Relaxed point defects in TaCu (P4/nmm)

Each is one defect in a periodic cell, named by the atoms that it adds and removes. Nearby atoms may have rearranged, and its site needn't be the most stable one. Unless it was free, the lattice is the bulk crystal's, which may come from another functional.

One Ta vacancy (Cu32Ta31), relaxed in r2SCAN+rVV10:
63
Lattice="6.4382 6.4382 -5.7302 6.4382 -6.4382 -5.7302 -6.4382 -6.4382 -5.7302" pbc="T T T"
Cu 5.825 -4.216 -14.981
Cu 4.038 -5.633 -13.699
Ta 2.411 -7.277 -12.285
Ta 2.411 -3.99 -12.285
Ta 5.578 -3.969 -12.293
Ta 4.011 -5.633 -10.672
Ta 7.243 -2.402 -10.672
Ta 0.805 -8.872 -10.584
Ta 0.805 -5.633 -10.634
Ta 0.805 -2.395 -10.584
Ta 3.91 -2.301 -10.604
Ta 4.005 0.805 -10.584
Ta 7.243 0.805 -10.634
Ta 10.481 0.805 -10.584
Cu 5.614 -4.004 -9.265
Cu -0.613 -0.613 -9.25
Cu 2.222 -0.613 -9.25
Cu 2.222 2.222 -9.25
Cu -0.816 -7.224 -9.195
Cu 2.426 -7.224 -9.195
Cu -0.816 -4.043 -9.195
Cu 2.426 -4.043 -9.195
Cu 5.653 -0.816 -9.195
Cu 8.833 -0.816 -9.195
Cu 5.653 2.426 -9.195
Cu 8.833 2.426 -9.195
Cu 0.805 -8.866 -7.969
Cu -2.484 -8.783 -7.966
Cu -2.455 -5.633 -7.998
Cu 0.805 -5.633 -7.964
Cu 4.064 -5.633 -7.998
Cu -2.484 -2.484 -7.966
Cu 4.093 -2.484 -7.966
Cu 7.243 -2.455 -7.998
Cu 0.805 -2.4 -7.969
Cu 4.01 0.805 -7.969
Cu 7.243 0.805 -7.964
Cu 0.805 0.805 -7.819
Ta -0.839 -7.239 -6.555
Ta 2.448 -7.239 -6.555
Ta -0.839 -4.027 -6.555
Ta 2.448 -4.027 -6.555
Ta -0.86 -0.86 -6.563
Ta 2.469 -0.86 -6.563
Ta 5.637 -0.839 -6.555
Ta 5.637 2.448 -6.555
Ta 2.469 2.469 -6.563
Ta -4.138 -7.129 -6.528
Ta -4.138 -4.138 -6.528
Ta 5.748 -4.138 -6.528
Ta 0.805 0.805 -4.997
Ta -2.528 -2.528 -4.874
Ta 4.137 -2.528 -4.874
Ta 0.805 -2.427 -4.942
Ta 4.037 0.805 -4.942
Ta 4.137 4.137 -4.874
Cu -0.824 -0.824 -3.534
Cu 2.434 -0.824 -3.534
Cu 2.434 2.434 -3.534
Cu 0.805 0.805 -2.404
Cu 0.805 -2.374 -2.268
Cu -2.345 -2.345 -2.236
Ta -0.69 -0.69 -0.798

One Cu vacancy (Cu31Ta32), relaxed in r2SCAN+rVV10:
63
Lattice="6.4382 6.4382 -5.7302 6.4382 -6.4382 -5.7302 -6.4382 -6.4382 -5.7302" pbc="T T T"
Cu 4.027 -5.633 -13.782
Ta 5.763 -4.153 -12.444
Ta 2.449 -7.212 -12.292
Ta 2.449 -4.054 -12.292
Ta 2.444 -0.835 -12.165
Ta 4.176 -2.566 -10.7
Ta 0.805 -8.797 -10.639
Ta 0.805 -5.633 -10.639
Ta 4.086 -5.633 -10.638
Ta 0.805 -2.469 -10.639
Ta 7.243 -2.476 -10.638
Ta 4.079 0.805 -10.639
Ta 7.243 0.805 -10.639
Ta 10.407 0.805 -10.639
Ta 0.805 0.805 -10.432
Cu -0.95 -10.317 -9.305
Cu -0.95 -0.95 -9.305
Cu 2.56 -0.95 -9.305
Cu -0.851 -7.219 -9.216
Cu 2.46 -7.219 -9.216
Cu -0.851 -4.048 -9.216
Cu 2.46 -4.048 -9.216
Cu 5.657 -0.851 -9.216
Cu 8.829 -0.851 -9.216
Cu 5.657 2.46 -9.216
Cu 8.829 2.46 -9.216
Cu 5.675 -4.066 -9.088
Cu 0.805 -8.856 -8.051
Cu 0.805 -2.411 -8.051
Cu 4.021 0.805 -8.051
Cu -2.431 -8.835 -7.976
Cu 0.805 -5.633 -7.992
Cu -2.431 -2.431 -7.976
Cu 4.041 -2.431 -7.976
Cu 7.243 0.805 -7.992
Cu -2.425 -5.633 -7.93
Cu 4.035 -5.633 -7.93
Cu 7.243 -2.425 -7.93
Ta -0.676 -0.676 -6.713
Ta 2.285 -0.676 -6.713
Ta 2.285 2.285 -6.713
Ta -0.774 -7.278 -6.562
Ta 2.384 -7.278 -6.562
Ta -0.774 -3.989 -6.562
Ta 2.384 -3.989 -6.562
Ta 5.599 -0.774 -6.562
Ta 5.599 2.384 -6.562
Ta -3.994 -3.994 -6.435
Ta 5.603 -3.994 -6.435
Ta 5.603 5.603 -6.435
Ta -2.262 -2.262 -4.97
Ta 3.872 -2.262 -4.97
Ta 3.872 3.872 -4.97
Ta 0.805 -2.352 -4.908
Ta 3.962 0.805 -4.908
Ta 0.805 0.805 -4.773
Cu -3.879 -3.879 -3.574
Cu -0.763 -0.763 -3.358
Cu 2.372 -0.763 -3.358
Cu 2.372 2.372 -3.358
Cu -2.397 -2.397 -2.245
Cu 0.805 -2.403 -2.199
Cu 0.805 0.805 -2.074
